Relaxed structures: Fd-3m Ge(110) on R-3m NaInS2(10-14)

4 cells of Ge(110) on 3 of NaInS2(10-14), with [1-10] along [20-2-1]; the film is strained by +0.9% and −1.2% in the plane and +0.1% along its normal. The learned potential PET-MAD placed the film on the substrate, for up to three pairs of terminations. DFT then relaxed up to 6 Å on each side of the interface, with the rest of the substrate held and the rest of the film rigid, and the same atoms of each slab alone.

The interface (Ge88H8In21Na21S42), relaxed in r2SCAN+rVV10:
180
Lattice="0 7.9018 0 -11.4229 0 0 0 0 53.76" pbc="T T F"
S -9.515 6.941 6.513
S -5.707 6.941 6.513
S -1.899 6.941 6.513
Na -11.42 4.764 6.673
Na -7.612 4.764 6.673
Na -3.805 4.764 6.673
S -9.521 2.556 6.811
S -5.713 2.556 6.811
S -1.905 2.556 6.811
In -11.42 0.693 6.948
In -7.612 0.693 6.948
In -3.805 0.693 6.948
Na -9.519 6.601 9.421
Na -5.711 6.601 9.421
Na -1.904 6.601 9.421
S -7.615 0.837 9.483
S -3.807 0.837 9.483
S 0 0.837 9.483
In -9.519 2.686 9.461
In -5.711 2.686 9.461
In -1.904 2.686 9.461
S -7.615 4.488 9.552
S -3.808 4.488 9.552
S 0 4.488 9.552
S -9.519 2.686 12.12
S -5.711 2.686 12.12
S -1.904 2.686 12.12
Na -7.615 0.563 12.219
Na -3.808 0.563 12.219
Na 0 0.563 12.219
In -7.615 4.514 12.219
In -3.808 4.514 12.219
In 0 4.514 12.219
S -9.519 6.342 12.317
S -5.711 6.342 12.317
S -1.904 6.342 12.317
S -7.615 4.521 14.86
S -3.808 4.521 14.86
S 0 4.521 14.86
Na -9.519 2.398 14.959
Na -5.711 2.398 14.959
Na -1.904 2.398 14.959
In -9.519 6.348 14.959
In -5.711 6.348 14.959
In -1.904 6.348 14.959
S -7.615 0.275 15.057
S -3.808 0.275 15.057
S 0 0.275 15.057
S -9.519 6.355 17.6
S -5.711 6.355 17.6
S -1.904 6.355 17.6
In -7.615 0.281 17.698
In -3.808 0.281 17.698
In 0 0.281 17.698
Na -7.615 4.232 17.698
Na -3.808 4.232 17.698
Na 0 4.232 17.698
S -9.519 2.109 17.797
S -5.711 2.109 17.797
S -1.904 2.109 17.797
S -3.816 0.232 20.258
In -9.492 2.111 20.332
S -11.374 0.332 20.357
S -7.654 0.282 20.352
In -5.649 2.171 20.437
In -2.059 2.152 20.393
S -3.832 3.991 20.444
Na -1.99 6.047 20.405
Na -9.512 6.075 20.452
S -11.38 3.984 20.602
Na -5.643 6.044 20.673
S -7.775 3.91 21.017
S -5.705 1.799 22.886
S -1.864 1.904 22.868
In -11.38 3.79 23.102
Na -11.374 7.818 23.113
Na -7.602 7.599 23.22
In -7.475 3.57 23.716
S -4.972 5.627 23.654
S -9.697 2.079 23.927
S -9.694 5.765 23.928
Na -3.513 7.889 23.915
In -3.781 3.288 23.976
S -1.771 4.943 24.376
Ge -0.953 0.162 25.812
Ge -6.624 0.4 25.815
Ge -5.38 6.142 25.951
Ge -10.827 2.059 26.105
Ge -4.885 2.182 26.137
Ge -10.634 6.271 26.084
Ge -6.524 4.007 26.177
Ge -0.573 4.261 26.267
Ge -3.629 6.144 27.853
Ge -7.693 0.249 28.025
Ge -2.078 0.161 28.005
Ge -9.15 6.199 28.034
Ge -9.293 2.108 28.057
Ge -3.501 2.151 28.108
Ge -7.928 4.104 28.119
Ge -2.171 4.186 28.104
Ge -0.726 0.165 30.039
Ge -10.737 2.154 30.039
Ge -6.403 4.147 30.041
Ge -0.682 4.185 30.048
Ge -4.96 6.126 29.972
Ge -10.652 6.152 30.005
Ge -6.387 0.206 30.067
Ge -4.96 2.174 30.061
Ge -7.829 0.201 32.034
Ge -2.118 0.201 32.034
Ge -9.266 2.176 32.034
Ge -3.555 2.176 32.034
Ge -7.829 4.152 32.034
Ge -2.118 4.152 32.034
Ge -9.266 6.127 32.034
Ge -3.555 6.127 32.034
Ge -6.411 0.201 34.036
Ge -0.699 0.201 34.036
Ge -10.685 2.176 34.036
Ge -4.973 2.176 34.036
Ge -6.411 4.152 34.036
Ge -0.699 4.152 34.036
Ge -10.685 6.127 34.036
Ge -4.973 6.127 34.036
Ge -7.829 0.201 36.037
Ge -2.118 0.201 36.037
Ge -9.266 2.176 36.037
Ge -3.555 2.176 36.037
Ge -7.829 4.152 36.037
Ge -2.118 4.152 36.037
Ge -9.266 6.127 36.037
Ge -3.555 6.127 36.037
Ge -6.411 0.201 38.039
Ge -0.699 0.201 38.039
Ge -10.685 2.176 38.039
Ge -4.973 2.176 38.039
Ge -6.411 4.152 38.039
Ge -0.699 4.152 38.039
Ge -10.685 6.127 38.039
Ge -4.973 6.127 38.039
Ge -7.829 0.201 40.04
Ge -2.118 0.201 40.04
Ge -9.266 2.176 40.04
Ge -3.555 2.176 40.04
Ge -7.829 4.152 40.04
Ge -2.118 4.152 40.04
Ge -9.266 6.127 40.04
Ge -3.555 6.127 40.04
Ge -6.41 0.203 42.039
Ge -0.699 0.203 42.039
Ge -10.683 2.178 42.039
Ge -4.971 2.178 42.039
Ge -6.41 4.154 42.039
Ge -0.699 4.154 42.039
Ge -10.683 6.129 42.039
Ge -4.971 6.129 42.039
Ge -7.829 0.204 44.038
Ge -2.117 0.204 44.038
Ge -9.265 2.179 44.039
Ge -3.554 2.179 44.039
Ge -7.829 4.155 44.038
Ge -2.117 4.155 44.038
Ge -9.265 6.13 44.039
Ge -3.554 6.13 44.039
Ge -6.389 0.208 46.005
Ge -0.678 0.208 46.005
Ge -10.703 2.184 46.007
Ge -4.992 2.184 46.007
Ge -6.389 4.159 46.005
Ge -0.678 4.159 46.005
Ge -10.703 6.135 46.007
Ge -4.992 6.135 46.007
H -7.286 0.207 47.257
H -1.575 0.207 47.257
H -9.802 2.181 47.255
H -4.091 2.181 47.255
H -7.286 4.158 47.257
H -1.575 4.158 47.257
H -9.802 6.132 47.255
H -4.091 6.132 47.255

The strained slab of Fd-3m Ge(110) alone (Ge88H8), relaxed in r2SCAN+rVV10:
96
Lattice="0 7.9018 0 -11.4229 0 0 0 0 35.84" pbc="T T F"
Ge -6.679 0.2 7.158
Ge -0.967 0.201 7.157
Ge -6.679 4.152 7.158
Ge -0.968 4.152 7.157
Ge -11.146 2.177 7.937
Ge -5.434 2.176 7.936
Ge -11.146 6.128 7.936
Ge -5.434 6.127 7.936
Ge -7.819 0.2 9.423
Ge -2.107 0.2 9.422
Ge -7.819 4.151 9.423
Ge -2.108 4.151 9.422
Ge -9.272 2.175 9.472
Ge -3.561 2.175 9.471
Ge -9.272 6.126 9.472
Ge -3.561 6.127 9.471
Ge -6.446 0.199 11.467
Ge -0.734 0.199 11.467
Ge -10.713 2.174 11.492
Ge -5.002 2.174 11.492
Ge -6.446 4.15 11.467
Ge -0.735 4.15 11.467
Ge -10.713 6.125 11.492
Ge -5.002 6.125 11.492
Ge -7.846 0.197 13.488
Ge -2.135 0.197 13.488
Ge -9.284 2.172 13.488
Ge -3.572 2.172 13.488
Ge -7.846 4.148 13.488
Ge -2.135 4.148 13.488
Ge -9.284 6.123 13.488
Ge -3.572 6.123 13.488
Ge -6.428 0.197 15.489
Ge -0.716 0.197 15.489
Ge -10.702 2.172 15.489
Ge -4.991 2.172 15.489
Ge -6.428 4.147 15.489
Ge -0.716 4.147 15.489
Ge -10.702 6.123 15.489
Ge -4.991 6.123 15.489
Ge -7.846 0.197 17.491
Ge -2.135 0.197 17.491
Ge -9.284 2.172 17.491
Ge -3.572 2.172 17.491
Ge -7.846 4.148 17.491
Ge -2.135 4.148 17.491
Ge -9.284 6.123 17.491
Ge -3.572 6.123 17.491
Ge -6.428 0.197 19.492
Ge -0.716 0.197 19.492
Ge -10.702 2.172 19.492
Ge -4.991 2.172 19.492
Ge -6.428 4.147 19.492
Ge -0.716 4.147 19.492
Ge -10.702 6.123 19.492
Ge -4.991 6.123 19.492
Ge -7.846 0.197 21.494
Ge -2.135 0.197 21.494
Ge -9.284 2.172 21.494
Ge -3.572 2.172 21.494
Ge -7.846 4.148 21.494
Ge -2.135 4.148 21.494
Ge -9.284 6.123 21.494
Ge -3.572 6.123 21.494
Ge -6.428 0.199 23.492
Ge -0.716 0.199 23.492
Ge -10.7 2.174 23.493
Ge -4.988 2.174 23.493
Ge -6.428 4.15 23.492
Ge -0.716 4.15 23.492
Ge -10.7 6.125 23.493
Ge -4.988 6.125 23.493
Ge -7.846 0.2 25.492
Ge -2.135 0.2 25.492
Ge -9.283 2.175 25.493
Ge -3.571 2.175 25.493
Ge -7.846 4.151 25.492
Ge -2.135 4.151 25.492
Ge -9.283 6.126 25.493
Ge -3.571 6.126 25.493
Ge -6.406 0.204 27.458
Ge -0.695 0.204 27.458
Ge -10.72 2.18 27.46
Ge -5.009 2.18 27.46
Ge -6.406 4.155 27.458
Ge -0.695 4.155 27.458
Ge -10.72 6.131 27.46
Ge -5.009 6.131 27.46
H -7.303 0.203 28.71
H -1.592 0.203 28.71
H -9.82 2.177 28.709
H -4.108 2.177 28.709
H -7.303 4.154 28.71
H -1.592 4.154 28.71
H -9.82 6.128 28.709
H -4.108 6.128 28.709
